Relaxed structures from a DFT study of an O vacancy near the interface of HfO2 on Si(001)

They can include metastable forms and reference structures, such as a clean host or a free molecule. Learned potentials proposed many of the starting structures, and made any amorphous part.

A periodic cell (H4Hf39O89Si104, charge +1, net moment 1 μB), relaxed in HSE06:
236
Lattice="10.8885 0 0 0 10.8885 0 -0.3885 -0.5417 31.6355" pbc="T T T"
O 1.359 9.335 0.186
O 1.218 4.143 0.255
Si 7.689 8.381 0.404
Si 0.213 10.483 0.42
Si 5.401 10.682 0.442
Si 2.412 3.052 0.548
Si 5.848 4.968 0.728
Si -0.002 5.168 0.65
Si 2.416 8.203 0.714
Si 7.459 3.174 0.753
Si 1.261 1.308 1.708
Si 9.363 9.485 1.703
Si 6.559 1.323 1.85
Si 9.329 4.01 1.932
Si 3.992 4.09 1.919
Si 6.724 6.787 1.894
Si 3.961 9.483 1.891
Si 1.154 6.725 1.973
Si 8.039 -0.026 3.119
Si 2.584 0.004 3.186
Si 10.744 2.591 3.162
Si 5.312 8.108 3.237
Si 10.652 8.143 3.203
Si 5.233 2.645 3.279
Si 2.605 5.424 3.271
Si 8.076 5.461 3.293
Si 1.212 4.004 4.536
Si 1.182 9.51 4.52
Si 6.691 9.505 4.531
Si 3.898 1.308 4.636
Si 9.373 1.292 4.553
Si 6.647 4.052 4.565
Si 3.932 6.788 4.621
Si 9.402 6.797 4.655
Si 5.314 -0.053 5.92
Si 10.721 -0.052 5.924
Si 8.019 2.68 5.905
Si 5.289 5.401 5.948
Si 10.778 5.391 5.926
Si 2.54 8.155 5.917
Si 8.007 8.158 5.947
Si 2.544 2.684 5.957
Si 1.179 1.319 7.288
Si 6.659 1.321 7.287
Si 3.92 4.044 7.312
Si 9.384 4.043 7.261
Si 1.222 6.764 7.303
Si 6.649 6.784 7.285
Si 3.928 9.49 7.268
Si 9.371 9.493 7.315
Si 2.566 -0.035 8.613
Si 10.724 2.692 8.64
Si 8.028 5.417 8.606
Si 5.269 8.124 8.636
Si 8.006 -0.035 8.67
Si 5.291 2.675 8.654
Si 2.573 5.41 8.681
Si 10.728 8.118 8.658
Si 3.899 1.311 9.999
Si 9.375 1.345 10.008
Si 1.191 4.036 10.025
Si 6.672 4.074 9.968
Si 9.367 6.745 10.014
Si 3.948 6.769 10.032
Si 1.226 9.493 9.982
Si 6.613 9.483 10.01
Si -0.119 -0.015 11.327
Si 8.029 2.743 11.338
Si 7.955 8.079 11.345
Si 5.237 -0.046 11.37
Si 2.552 2.666 11.38
Si 5.316 5.388 11.367
Si 10.732 5.4 11.394
Si 2.574 8.143 11.357
Si 6.589 1.421 12.614
Si 9.36 9.487 12.568
Si 3.944 4.022 12.708
Si 1.25 6.763 12.713
Si 1.204 1.317 12.781
Si 9.375 4.052 12.784
Si 6.634 6.722 12.791
Si 3.891 9.479 12.78
Si 7.992 0.034 13.792
Si 10.695 8.144 13.937
Si 5.275 2.688 14.118
Si 2.653 5.401 14.077
Si 5.228 8.074 14.126
Si 2.55 -0.036 14.18
Si -0.116 2.718 14.155
Si 8.003 5.365 14.189
Si 6.683 9.588 15.141
Si 9.246 1.31 15.28
Si 9.474 6.768 15.389
Si 1.122 9.412 15.41
Si 1.318 4.087 15.503
Si 3.966 1.301 15.554
Si 6.597 4.02 15.586
Si 3.928 6.711 15.613
Si 8.123 8.345 16.418
Si 10.331 10.596 16.544
Si 1.99 7.609 16.628
Si 5.556 -0.016 16.739
Si 0.34 5.866 16.69
Si 7.685 2.286 16.752
Si 2.919 2.964 16.881
Si 5.146 5.199 17.087
O 9.183 9.488 17.196
O 6.643 1.105 17.304
O 6.998 7.666 17.333
O 4.035 4.018 17.566
H 8.385 2.825 17.943
O 10.594 0.424 18.011
H 2.186 8.037 18.031
O 5.009 9.908 17.975
O -0.032 5.43 18.202
O 2.357 2.333 18.286
O 5.733 5.762 18.516
Hf 5.97 8.015 19.01
Hf 9.221 10.243 19.291
Hf 0.988 1.41 19.444
O 7.702 9.004 19.42
O 3.904 7.913 19.585
O 1.67 10.314 19.553
Hf 3.675 10.018 19.713
O 10.57 2.856 19.781
O 8.074 0.904 19.886
Hf 10.108 4.88 19.941
O 8.577 6.175 19.863
O 4.319 1.081 19.958
O 5.952 3.03 20.048
Hf 3.923 3.187 20.194
O 10.096 8.771 20.311
Hf 6.809 4.978 20.429
O 2.469 4.583 20.494
O 8.49 3.799 20.621
O 5.472 9.756 20.649
O 6.502 7.138 20.724
O 10.479 0.4 20.772
Hf 6.237 0.915 20.78
O 2.077 1.997 21.062
O 4.799 5.079 21.054
Hf 3.34 6.641 21.14
Hf 8.36 7.865 21.158
Hf 9.196 2.039 21.344
O 0.322 5.301 21.538
Hf 0.845 9.604 21.473
O 1.509 7.672 21.59
O 2.934 10.104 21.646
O 7.593 9.928 21.912
O 7.31 1.962 22.181
O 4.028 2.906 22.242
Hf 1.643 3.834 22.269
O 4.409 7.695 22.342
O 9.122 6.386 22.434
O -0.238 2.833 22.546
O 6.877 4.971 22.49
O 5.239 0.511 22.669
Hf 3.191 0.903 22.739
Hf 5.676 9.148 22.762
O 3.03 5.454 22.941
O 10.168 8.765 22.854
Hf 0.147 6.802 22.987
Hf 5.004 4.536 23.221
O 7.386 7.988 23.244
O 1.064 -0.239 23.284
O 9.202 0.782 23.415
O 2.019 2.28 23.671
Hf 8.599 9.77 23.717
Hf 0.194 1.485 24.048
Hf 7.798 6.041 23.999
Hf 6.779 1.504 24.081
O 0.849 5.09 24.057
O 5.996 3.263 24.402
O 1.626 7.766 24.377
O 3.298 -0.216 24.519
O 5.696 6.014 24.527
O 6.661 10.38 24.453
O 9.921 6.695 24.845
O 4.949 8.621 24.793
Hf 2.607 6.014 24.94
O 3.643 4.252 25.11
O 8.518 4.466 25.214
Hf 1.669 9.616 25.289
O 0.19 2.903 25.485
O 5.131 1.37 25.639
Hf 10.484 4.856 25.745
O 8.863 9.643 25.725
O 0.732 0.452 25.813
O 7.995 1.528 25.785
O 7.628 7.075 25.834
Hf 4.784 10.308 25.923
Hf 5.656 7.277 26.11
Hf 4.336 3.004 26.434
O 1.395 5.659 26.541
O 3.633 6.851 26.51
Hf 9.386 7.785 26.544
Hf 7.75 3.324 26.818
O 0.33 8.727 26.764
O 3.045 9.55 26.842
O 5.895 4.198 26.904
O 6.258 9.239 27.067
Hf 8.024 -0.088 27.31
Hf 0.399 1.932 27.264
O 9.744 3.416 27.327
O 2.445 2.65 27.363
O 9.878 6.019 27.509
O 9.903 0.468 27.896
O 4.494 0.324 27.998
O 7.103 1.723 28.03
Hf 2.293 6.639 28.108
O 6.133 6.75 28.131
O 8.884 8.885 28.248
O 7.803 4.341 28.712
O 3.633 5.264 28.674
Hf -0.112 9.651 28.696
O 4.705 2.943 28.76
Hf 5.824 4.901 28.883
Hf 3.263 9.838 28.897
Hf 10.043 4.633 29.019
O 1.674 8.512 28.999
O 0.483 2.954 29.065
O 6.976 -0.412 29.198
Hf 2.453 3.595 29.179
O 1.165 5.348 29.177
Hf 6.503 8.488 29.191
Hf 5.659 1.188 29.304
O 4.475 8.425 29.267
O 7.587 7.38 30.509
O 10.326 10.269 30.517
O 4.451 -0.073 30.654
O 2.742 2.37 30.726
O 5.378 4.848 30.8
H 7.268 2.296 30.901
O 9.776 5.089 30.917
H 2.673 6.998 31.179
O 6.136 9.007 31.566

A periodic cell (H4Hf39O89Si104), relaxed in HSE06:
236
Lattice="10.8885 0 0 0 10.8885 0 -0.3885 -0.5417 31.6355" pbc="T T T"
O 1.349 9.342 0.182
O 1.204 4.14 0.303
Si 7.671 8.401 0.406
Si 0.203 10.492 0.409
Si 5.42 10.741 0.467
Si 2.42 3.072 0.567
Si 5.853 4.973 0.739
Si -0.005 5.185 0.661
Si 2.421 8.226 0.712
Si 7.468 3.186 0.778
Si 1.259 1.317 1.703
Si 9.362 9.492 1.705
Si 6.573 1.348 1.897
Si 3.997 4.105 1.941
Si 6.717 6.803 1.902
Si 3.96 9.518 1.887
Si 9.326 4.034 1.951
Si 1.16 6.747 1.976
Si 8.05 -0.017 3.135
Si 2.578 0.02 3.191
Si 10.747 2.605 3.163
Si 5.303 8.131 3.235
Si 10.652 8.156 3.208
Si 5.236 2.667 3.307
Si 2.606 5.444 3.28
Si 8.067 5.481 3.306
Si 1.212 4.019 4.539
Si 1.179 9.525 4.527
Si 6.688 9.517 4.535
Si 3.893 1.321 4.644
Si 9.38 1.308 4.562
Si 6.646 4.073 4.585
Si 3.931 6.81 4.627
Si 9.401 6.813 4.662
Si 5.311 -0.041 5.924
Si 10.722 -0.037 5.934
Si 8.02 2.692 5.913
Si 10.775 5.402 5.93
Si 2.536 8.17 5.924
Si 2.54 2.699 5.963
Si 5.284 5.422 5.958
Si 8.004 8.172 5.953
Si 1.179 1.333 7.295
Si 6.655 1.333 7.291
Si 3.916 4.059 7.317
Si 9.383 4.056 7.268
Si 1.218 6.776 7.307
Si 6.647 6.799 7.293
Si 3.926 9.503 7.274
Si 9.367 9.507 7.32
Si 2.564 -0.023 8.618
Si 10.722 2.703 8.646
Si 8.025 5.429 8.61
Si 5.266 8.137 8.643
Si 8.001 -0.023 8.675
Si 5.288 2.688 8.656
Si 2.568 5.422 8.686
Si 10.723 8.129 8.66
Si 3.896 1.323 10.003
Si 9.371 1.355 10.01
Si 1.188 4.047 10.029
Si 6.668 4.085 9.97
Si 3.944 6.78 10.035
Si 9.363 6.756 10.017
Si 1.222 9.504 9.982
Si 6.609 9.494 10.015
Si -0.124 -0.007 11.328
Si 8.024 2.752 11.338
Si 7.95 8.088 11.348
Si 5.232 -0.036 11.373
Si 2.548 2.675 11.383
Si 5.312 5.397 11.368
Si 10.726 5.41 11.397
Si 2.568 8.153 11.358
Si 6.585 1.43 12.614
Si 9.356 9.495 12.57
Si 3.939 4.032 12.709
Si 1.244 6.772 12.713
Si 1.198 1.324 12.781
Si 9.368 4.06 12.784
Si 6.629 6.73 12.793
Si 3.885 9.487 12.779
Si 7.987 0.042 13.791
Si 10.689 8.149 13.94
Si 5.271 2.696 14.115
Si 2.646 5.411 14.075
Si 5.22 8.082 14.125
Si 2.542 -0.031 14.179
Si -0.124 2.724 14.153
Si 7.997 5.371 14.19
Si 6.678 9.594 15.136
Si 9.241 1.315 15.28
Si 9.466 6.772 15.392
Si 1.116 9.417 15.411
Si 3.961 1.307 15.544
Si 1.31 4.094 15.495
Si 6.591 4.026 15.586
Si 3.921 6.717 15.612
Si 8.11 8.347 16.418
Si 10.322 10.597 16.544
Si 1.982 7.611 16.627
Si 5.546 -0.013 16.731
Si 0.332 5.866 16.694
Si 7.678 2.291 16.752
Si 2.907 2.964 16.869
Si 5.136 5.203 17.085
O 9.174 9.487 17.186
O 6.634 1.109 17.291
O 6.977 7.667 17.319
O 4.022 4.021 17.538
H 8.379 2.826 17.944
O 10.583 0.42 18.006
H 2.181 8.035 18.03
O 4.995 9.907 17.952
O -0.035 5.423 18.202
O 2.334 2.321 18.254
O 5.722 5.761 18.509
Hf 5.966 8.009 19.02
Hf 9.219 10.235 19.295
Hf 0.987 1.406 19.444
O 7.71 8.984 19.405
O 1.666 10.307 19.535
O 3.9 7.904 19.57
Hf 3.671 10.012 19.702
O 10.564 2.847 19.769
O 8.069 0.892 19.879
O 4.321 1.073 19.935
Hf 10.105 4.866 19.95
O 8.571 6.156 19.854
O 5.958 3.021 20.044
Hf 3.931 3.178 20.22
O 10.097 8.759 20.308
Hf 6.817 4.964 20.443
O 2.473 4.574 20.485
O 8.494 3.783 20.631
O 5.481 9.739 20.614
O 6.506 7.13 20.726
O 10.477 0.39 20.761
Hf 6.232 0.902 20.777
O 2.08 1.991 21.05
O 4.803 5.068 21.052
Hf 3.329 6.629 21.133
Hf 8.365 7.857 21.165
Hf 9.195 2.019 21.356
O 0.327 5.294 21.533
Hf 0.849 9.593 21.467
O 1.509 7.659 21.58
O 2.942 10.084 21.625
O 7.604 9.9 21.894
O 7.306 1.941 22.18
O 4.032 2.892 22.244
Hf 1.643 3.827 22.273
O 4.412 7.681 22.319
O 9.126 6.376 22.424
O -0.242 2.834 22.537
O 6.89 4.961 22.49
O 5.228 0.478 22.645
Hf 3.177 0.876 22.746
Hf 5.685 9.125 22.751
O 3.027 5.449 22.931
O 10.182 8.76 22.857
Hf 0.145 6.787 22.998
O 1.08 -0.218 23.238
Hf 5.01 4.54 23.223
O 7.402 7.976 23.246
O 9.211 0.771 23.393
O 2.019 2.278 23.663
Hf 8.606 9.761 23.718
Hf 7.82 6.024 24.02
Hf 0.192 1.491 24.061
Hf 6.781 1.5 24.094
O 0.852 5.065 24.052
O 5.986 3.257 24.389
O 1.624 7.747 24.356
O 6.658 10.367 24.433
O 3.289 -0.231 24.508
O 5.719 6.005 24.516
O 9.917 6.665 24.841
O 4.958 8.598 24.754
Hf 2.604 6.001 24.939
O 3.661 4.253 25.093
O 8.533 4.432 25.215
Hf 1.649 9.593 25.286
O 0.226 2.871 25.517
O 5.134 1.356 25.602
O 8.855 9.622 25.71
O 0.692 0.41 25.763
O 7.991 1.52 25.77
Hf 10.497 4.814 25.76
O 7.636 7.05 25.851
Hf 4.804 10.288 25.881
Hf 5.66 7.266 26.11
Hf 4.364 3 26.412
O 1.402 5.644 26.536
O 3.639 6.835 26.495
Hf 9.397 7.779 26.575
O 0.341 8.706 26.737
Hf 7.787 3.292 26.849
O 3.066 9.499 26.789
O 5.927 4.179 26.904
O 6.191 9.185 27.059
Hf 8.065 -0.125 27.343
Hf 0.464 1.838 27.325
O 2.494 2.663 27.343
O 9.768 3.388 27.348
O 9.894 5.994 27.514
O 4.495 0.336 27.948
O 9.886 0.481 27.897
O 7.143 1.705 28.045
Hf 2.305 6.622 28.107
O 6.086 6.736 28.135
O 8.881 8.909 28.208
O 7.818 4.334 28.734
O 3.657 5.259 28.678
Hf -0.019 9.679 28.717
O 4.729 2.941 28.762
Hf 3.171 9.9 28.77
Hf 5.84 4.88 28.888
Hf 10.076 4.612 29.021
O 1.67 8.448 28.97
O 0.522 2.945 29.077
O 6.952 -0.443 29.177
Hf 2.489 3.585 29.167
O 1.188 5.331 29.182
Hf 6.396 8.483 29.19
Hf 5.655 1.167 29.282
O 4.413 8.494 29.338
O 7.514 7.383 30.514
O 10.285 10.268 30.523
O 4.534 0.041 30.705
O 2.777 2.433 30.765
O 5.383 4.835 30.811
H 7.29 2.293 30.938
O 9.787 5.091 30.922
H 2.68 7.006 31.192
O 6.141 9.049 31.627

A periodic cell (H8Hf78O179Si208, charge +2), relaxed in HSE06:
473
Lattice="10.8885 10.8885 0 -10.8885 10.8885 0 -0.3885 -0.5417 31.6355" pbc="T T T"
O 1.359 9.334 0.216
O 1.219 15.024 0.24
O 1.355 20.248 0.156
O 1.209 4.157 0.279
Si -3.233 8.393 0.39
Si 7.711 8.375 0.447
Si 0.225 10.496 0.433
Si 0.167 21.353 0.408
Si -5.484 10.736 0.455
Si 5.426 10.65 0.486
Si 2.409 13.929 0.527
Si 2.405 3.066 0.561
Si 0.001 16.053 0.64
Si -0.012 5.18 0.668
Si 2.418 8.2 0.735
Si -5.038 15.855 0.724
Si 5.841 15.852 0.728
Si 2.411 19.115 0.688
Si -3.428 14.065 0.756
Si 7.452 14.064 0.754
Si 1.236 1.305 1.68
Si -1.536 9.49 1.683
Si 9.369 9.474 1.747
Si 1.269 12.2 1.719
Si -1.57 4.016 1.938
Si 3.992 4.092 1.926
Si -4.18 6.794 1.887
Si 6.726 6.774 1.907
Si -6.938 9.506 1.872
Si 3.968 9.467 1.918
Si -4.323 12.228 1.879
Si 6.561 12.214 1.862
Si -1.556 14.901 1.929
Si 3.983 14.968 1.905
Si 1.153 6.726 1.989
Si 1.156 17.625 1.95
Si -2.846 10.863 3.126
Si 8.038 10.863 3.139
Si -0.149 2.591 3.158
Si -5.592 8.121 3.226
Si -0.243 8.156 3.201
Si -8.324 10.899 3.175
Si 2.588 10.892 3.199
Si -0.143 13.484 3.168
Si -0.226 19.019 3.224
Si 2.608 5.423 3.284
Si -2.828 5.47 3.293
Si 5.318 8.092 3.259
Si -5.656 13.545 3.298
Si 5.227 13.537 3.282
Si -2.81 16.341 3.305
Si 2.6 16.314 3.256
Si 1.207 4.002 4.536
Si -4.205 9.506 4.526
Si 1.177 9.514 4.525
Si 6.689 9.503 4.543
Si 1.212 14.899 4.534
Si 1.183 20.402 4.525
Si 3.931 6.784 4.639
Si -7.004 12.199 4.631
Si -1.511 12.179 4.557
Si 3.899 12.2 4.644
Si 9.373 12.186 4.56
Si -4.241 14.942 4.581
Si 6.639 14.946 4.567
Si 3.925 17.681 4.611
Si -1.493 6.804 4.65
Si -1.487 17.678 4.667
Si -0.118 5.393 5.923
Si -2.89 8.161 5.948
Si 2.534 8.157 5.925
Si -5.583 10.836 5.916
Si -0.167 10.839 5.935
Si 5.311 10.835 5.93
Si 10.718 10.836 5.931
Si -2.869 13.565 5.914
Si 8.014 13.574 5.908
Si -0.112 16.274 5.937
Si 5.28 16.295 5.947
Si 2.538 19.044 5.92
Si 2.536 2.684 5.962
Si 5.289 5.399 5.965
Si 8.006 8.156 5.958
Si 2.539 13.578 5.96
Si 1.174 1.319 7.293
Si -1.51 4.048 7.262
Si 3.914 4.042 7.317
Si -4.246 6.785 7.285
Si 1.214 6.764 7.303
Si 6.646 6.785 7.296
Si -6.962 9.489 7.269
Si -1.525 9.494 7.316
Si 3.923 9.491 7.275
Si 9.368 9.494 7.321
Si -4.237 12.207 7.287
Si 1.177 12.212 7.293
Si 6.656 12.213 7.29
Si -1.506 14.928 7.27
Si 3.915 14.938 7.312
Si 1.219 17.653 7.306
Si -0.171 2.693 8.644
Si -2.866 5.42 8.609
Si -5.623 8.124 8.642
Si 5.264 8.126 8.646
Si -8.326 10.851 8.617
Si 2.562 10.855 8.621
Si -2.862 16.304 8.616
Si 2.566 5.411 8.685
Si -0.167 8.118 8.66
Si -2.889 10.853 8.675
Si 8.002 10.856 8.676
Si -5.602 13.561 8.659
Si -0.167 13.579 8.652
Si 5.286 13.566 8.656
Si 2.569 16.3 8.688
Si -0.163 19.006 8.663
Si -1.52 1.347 10.011
Si 1.185 4.037 10.025
Si -4.223 4.075 9.968
Si -1.528 6.747 10.014
Si -6.945 6.77 10.036
Si 3.94 6.769 10.036
Si -9.667 9.492 9.985
Si -4.28 9.482 10.014
Si 1.219 9.493 9.983
Si 6.608 9.486 10.014
Si -6.994 12.198 10.001
Si -1.521 12.232 10.013
Si 3.895 12.204 10.002
Si 1.189 14.926 10.03
Si -4.223 14.961 9.971
Si -1.524 17.635 10.018
Si -0.127 -0.015 11.33
Si -2.869 2.744 11.342
Si -2.937 8.079 11.35
Si 7.952 8.081 11.349
Si -0.127 10.87 11.333
Si -2.868 13.631 11.344
Si 2.546 2.665 11.382
Si -5.577 5.387 11.373
Si -0.164 5.401 11.397
Si 5.309 5.386 11.372
Si -8.32 8.143 11.364
Si 2.566 8.144 11.363
Si -5.657 10.842 11.374
Si 5.232 10.846 11.375
Si 2.549 13.555 11.388
Si -0.159 16.29 11.402
Si -1.533 9.483 12.575
Si 9.356 9.488 12.573
Si -4.307 12.307 12.617
Si 6.582 12.31 12.619
Si 3.936 4.019 12.709
Si 1.243 6.76 12.714
Si 3.941 14.909 12.713
Si 1.249 17.649 12.719
Si 1.196 1.317 12.781
Si -1.522 4.054 12.784
Si -4.258 6.722 12.794
Si 6.629 6.723 12.791
Si -7.003 9.479 12.784
Si 3.884 9.482 12.781
Si 1.197 12.204 12.784
Si -1.519 14.941 12.787
Si -2.902 10.921 13.796
Si 7.986 10.923 13.797
Si -0.199 8.139 13.943
Si -0.194 19.036 13.939
Si 2.642 5.397 14.081
Si -5.665 8.074 14.13
Si 5.222 8.077 14.127
Si -5.622 13.574 14.12
Si 5.27 13.576 14.127
Si 2.652 16.286 14.087
Si -0.126 2.718 14.156
Si -2.892 5.364 14.195
Si -8.346 10.855 14.183
Si 2.543 10.852 14.187
Si -0.124 13.605 14.16
Si -2.891 16.255 14.191
Si -4.216 9.589 15.142
Si 6.672 9.591 15.144
Si -1.649 1.315 15.283
Si -1.65 12.201 15.283
Si -1.424 6.765 15.394
Si -9.771 9.419 15.413
Si 1.116 9.41 15.413
Si -1.42 17.66 15.384
Si 1.3 4.088 15.506
Si 1.31 14.973 15.507
Si -4.296 4.02 15.592
Si -6.96 6.711 15.621
Si 3.918 6.712 15.609
Si -6.932 12.189 15.554
Si 3.96 12.189 15.557
Si -4.298 14.908 15.581
Si -2.782 8.342 16.421
Si 8.117 8.35 16.417
Si -0.569 10.59 16.544
Si 10.322 10.6 16.549
Si 1.982 7.607 16.634
Si 1.989 18.504 16.628
Si 0.324 5.862 16.703
Si -5.342 10.871 16.739
Si 5.55 10.874 16.746
Si 0.336 16.76 16.683
Si -3.215 13.174 16.754
Si 7.68 13.175 16.761
Si 2.905 2.966 16.881
Si 2.915 13.852 16.89
Si 5.134 5.196 17.079
Si 5.144 16.085 17.104
O -1.719 9.484 17.197
O 9.172 9.494 17.198
O -3.903 7.66 17.339
O 6.997 7.656 17.328
O -4.259 11.996 17.304
O 6.639 11.992 17.313
O 4.026 4.017 17.563
O 4.035 14.901 17.581
H -2.518 13.718 17.945
O -0.308 0.43 18.015
H -2.511 2.826 17.954
H 2.188 8.037 18.035
O -5.886 9.905 17.972
O 5.001 9.909 17.982
O -0.299 11.299 18.012
H 2.18 18.93 18.033
O -0.049 5.421 18.213
O -0.033 16.325 18.195
O 2.345 2.342 18.29
O 2.359 13.214 18.294
O -5.157 5.755 18.535
O 5.72 5.763 18.506
Hf -4.917 8.002 19.029
Hf 5.956 8.016 18.994
Hf -1.67 10.221 19.29
Hf 9.201 10.26 19.294
Hf 0.977 1.414 19.447
O -3.179 8.975 19.429
O 7.678 9.02 19.407
Hf 0.98 12.286 19.44
O -9.225 10.319 19.546
O -6.987 7.906 19.58
O 3.895 7.916 19.591
O 1.663 10.304 19.557
Hf -7.222 10.01 19.703
Hf 3.669 10.018 19.724
O -0.33 2.853 19.802
O -0.328 13.739 19.761
O -2.319 17.068 19.848
O -2.329 6.158 19.874
O -2.83 11.768 19.869
O 8.067 11.814 19.907
O -6.59 11.965 19.948
Hf -0.791 15.77 19.923
Hf -0.793 4.869 19.957
O 4.313 11.968 19.973
O -4.95 13.914 20.024
O 5.946 13.914 20.073
Hf -6.98 14.077 20.184
Hf 3.913 14.07 20.192
O -0.788 8.751 20.311
O -0.81 19.67 20.298
Hf -4.092 15.872 20.405
O 2.461 4.584 20.497
Hf -4.084 4.965 20.46
O 2.458 15.464 20.488
O -5.414 9.752 20.631
O -2.414 14.683 20.578
O -2.404 3.792 20.667
O 6.49 7.138 20.7
O 5.455 9.762 20.67
O -0.413 0.402 20.776
O -4.389 7.134 20.759
O -0.424 11.279 20.769
Hf -4.673 11.814 20.754
Hf 6.237 11.802 20.804
O 4.793 5.075 21.045
O 2.073 2.001 21.062
Hf 3.342 6.64 21.15
O 2.057 12.874 21.062
O 4.786 15.967 21.062
Hf 3.319 17.526 21.126
Hf -2.543 18.76 21.14
Hf -2.522 7.854 21.178
Hf -1.708 12.929 21.299
Hf -1.692 2.029 21.392
O 0.317 5.301 21.546
Hf -10.051 9.612 21.467
Hf 0.831 9.584 21.475
O 0.308 16.176 21.524
O 1.505 7.661 21.612
O -7.955 10.098 21.636
O 1.494 18.558 21.562
O 2.911 10.1 21.655
O -3.285 9.874 21.918
O 7.591 9.952 21.892
O -3.58 12.847 22.144
O 7.295 12.844 22.229
O -6.843 13.783 22.231
O 3.987 13.802 22.243
Hf 1.642 3.83 22.273
O -6.499 7.689 22.334
O 4.407 7.696 22.348
Hf 1.625 14.715 22.263
O -1.784 6.352 22.45
O -1.772 17.284 22.41
O -4.04 4.921 22.529
O -0.262 13.699 22.526
O -4.011 15.878 22.461
O -0.232 2.848 22.571
Hf -5.214 9.126 22.744
O -5.634 11.386 22.652
O 5.205 11.406 22.689
Hf -7.689 11.792 22.725
Hf 3.166 11.787 22.74
Hf 5.672 9.155 22.771
O -0.716 19.66 22.836
O 3.036 5.442 22.946
O -0.745 8.731 22.853
O 2.999 16.354 22.929
Hf 0.137 6.779 23.004
Hf 0.136 17.694 22.963
O 7.381 7.997 23.207
Hf -5.865 15.409 23.216
Hf 4.947 15.438 23.222
O -3.511 7.963 23.283
O 1.017 10.62 23.296
O -9.812 10.658 23.279
O -1.738 11.655 23.435
O 9.249 11.675 23.394
O 2.035 2.283 23.672
Hf -2.305 9.738 23.736
Hf 8.606 9.796 23.694
O 1.986 13.153 23.669
Hf -3.105 6.005 24.014
Hf 0.157 12.354 24.022
O 0.825 15.984 24.041
Hf -3.096 16.946 23.978
Hf 0.216 1.499 24.085
O 0.856 5.069 24.07
Hf -4.074 12.386 24.054
Hf 6.713 12.386 24.111
O 1.603 18.66 24.348
O 1.614 7.75 24.398
O 6.682 10.378 24.413
O -4.802 14.163 24.358
O -5.214 6.002 24.534
O 5.692 6.018 24.514
O -4.23 10.375 24.46
O -7.578 10.683 24.497
O 3.254 10.66 24.533
O 5.819 14.112 24.465
O -5.939 8.618 24.777
O 4.935 8.633 24.795
O -0.983 17.597 24.824
Hf 2.619 5.994 24.94
O -0.973 6.661 24.857
Hf 2.572 16.922 24.937
O 3.672 4.236 25.114
O 3.58 15.161 25.098
O -2.366 4.427 25.221
Hf -9.224 9.625 25.249
O -2.39 15.375 25.207
Hf 1.644 9.6 25.305
O 0.135 13.81 25.423
O 0.241 2.867 25.561
O -5.75 12.289 25.604
O -2.023 9.604 25.75
O 8.855 9.658 25.701
O 5.127 12.194 25.701
Hf -0.433 15.778 25.723
Hf -0.386 4.793 25.769
O -10.162 11.316 25.809
O 0.72 11.349 25.825
O -2.876 12.394 25.797
O 7.953 12.433 25.768
O -3.263 18 25.79
O -3.282 7.023 25.864
Hf -6.082 10.327 25.887
Hf 4.704 10.277 25.97
Hf -5.259 7.277 26.105
Hf 5.666 7.281 26.101
Hf 4.381 13.918 26.365
O 1.405 5.649 26.546
O -7.275 6.851 26.503
O 3.636 6.859 26.506
Hf -1.521 7.721 26.531
Hf -6.578 13.875 26.468
O 1.364 16.564 26.531
Hf -1.503 18.702 26.535
O 0.299 19.644 26.747
O 0.326 8.687 26.809
O -7.826 9.532 26.774
Hf -3.161 14.214 26.796
Hf -3.116 3.321 26.863
O -4.976 4.22 26.9
O 2.988 9.557 26.894
O -5.009 15.079 26.898
O 6.238 9.255 27.036
O -4.614 9.254 27.059
Hf 0.377 12.887 27.184
Hf -2.874 10.798 27.313
Hf 7.954 10.804 27.255
O 2.421 13.511 27.317
O -1.155 14.324 27.3
Hf 0.439 1.826 27.378
O 2.46 2.694 27.399
O -1.142 3.383 27.366
O -1.009 5.985 27.506
O -1.03 16.921 27.504
O -1.107 0.471 27.867
O -6.382 11.237 27.948
O -0.897 11.294 27.91
O -3.75 12.609 28.033
O 7.049 12.621 28.02
Hf 2.282 6.657 28.092
O 6.21 6.74 28.104
O -4.83 6.769 28.137
O 4.448 11.181 28.067
Hf 2.281 17.527 28.114
O 8.762 8.853 28.228
O -1.989 8.805 28.288
O -9.497 11.101 28.578
O -3.095 4.352 28.736
O 3.628 5.301 28.672
Hf -0.221 9.56 28.7
O 4.675 13.827 28.723
O -3.09 15.221 28.695
O 3.626 16.143 28.672
Hf -0.086 20.615 28.696
Hf -7.774 9.94 28.771
O -6.163 13.848 28.78
Hf -5.084 4.912 28.88
Hf -5.058 15.793 28.879
Hf -0.848 4.628 29.04
O -9.245 8.454 28.963
Hf 3.404 9.727 29.027
O 0.478 13.807 29.026
Hf -0.848 15.522 29.003
O 0.487 2.996 29.108
O 1.69 8.617 29.052
Hf 2.459 14.461 29.138
Hf 2.45 3.636 29.203
O 1.155 5.401 29.187
Hf -4.523 8.513 29.206
Hf 6.711 8.458 29.15
O -3.893 10.472 29.179
O 6.932 10.487 29.197
O 1.16 16.2 29.156
O 4.609 8.353 29.251
O -6.494 8.525 29.284
Hf -5.234 12.073 29.293
Hf 5.643 12.085 29.317
O -3.395 7.378 30.493
O 10.181 10.186 30.526
O -0.495 10.302 30.516
O -3.232 18.262 30.56
O 4.429 10.753 30.693
O -6.371 10.928 30.686
O 2.717 13.215 30.691
O -8.133 13.314 30.748
O -5.531 4.82 30.795
O -5.498 15.756 30.799
O -1.116 5.11 30.935
H -3.617 13.175 30.91
H 7.254 13.183 30.901
O -1.114 15.958 30.903
H 2.67 7.015 31.184
H 2.661 17.897 31.159
O -4.766 9.043 31.583
O 6.177 9.003 31.614
